Relaxed surfaces of YZrGa (I4/mmm)

Miller indices refer to the conventional cell with roughly a = 4.2 Å, c = 15.7 Å. A slab's termination, or an adsorbate's site, needn't be the most stable one. Unless it was free, the lattice is the bulk crystal's, which may come from another functional.

A (001) slab (2 Ga, 2 Y and 2 Zr atoms), relaxed in RPBE:
6
Lattice="4.273 0 0 0 4.273 0 0 0 20.9912" pbc="T T F"
Y 0 0 7.748
Ga 2.137 2.137 8.408
Zr 2.137 0 10.496
Zr 0 2.137 10.496
Ga 2.137 2.137 12.583
Y 0 0 13.243

A (001) slab with O added as an adsorbate (4 Ga, 1 O, 4 Y and 4 Zr atoms), relaxed in RPBE with the first 8 atoms held:
13
Lattice="4.273 4.273 0 -4.273 4.273 0 0 0 20.9912" pbc="T T F"
Y 0 0 6.498
Y 0 4.273 6.498
Ga -2.137 2.137 7.158
Ga 2.137 2.137 7.158
Zr 0 2.137 9.246
Zr -2.137 4.273 9.246
Zr 2.137 4.273 9.246
Zr 0 6.41 9.246
Ga -1.962 6.41 11.218
Ga 2.078 6.41 11.279
Y 0.155 0.306 12.107
Y 0.155 3.967 12.107
O 0.976 2.137 12.906

A (001) slab with O added as an adsorbate (4 Ga, 1 O, 4 Y and 4 Zr atoms), relaxed in RPBE with the first 8 atoms held:
13
Lattice="4.273 4.273 0 -4.273 4.273 0 0 0 20.9912" pbc="T T F"
Y 0 0 6.498
Y 0 4.273 6.498
Ga -2.137 2.137 7.158
Ga 2.137 2.137 7.158
Zr 0 2.137 9.246
Zr -2.137 4.273 9.246
Zr 2.137 4.273 9.246
Zr 0 6.41 9.246
Ga -1.991 6.406 11.174
Ga 1.991 6.406 11.174
Y 0 0.351 12.207
Y 0 3.898 12.213
O 0 2.122 13.295

A (001) slab (4 Ga, 4 Y and 4 Zr atoms), relaxed in RPBE with the first 8 atoms held:
12
Lattice="4.273 4.273 0 -4.273 4.273 0 0 0 20.9912" pbc="T T F"
Y 0 0 6.498
Y 0 4.273 6.498
Ga -2.137 2.137 7.158
Ga 2.137 2.137 7.158
Zr 0 2.137 9.246
Zr -2.137 4.273 9.246
Zr 2.137 4.273 9.246
Zr 0 6.41 9.246
Ga 2.137 2.137 11.333
Ga 2.13 6.41 11.334
Y -0.003 0.014 11.996
Y -0.003 4.259 11.996
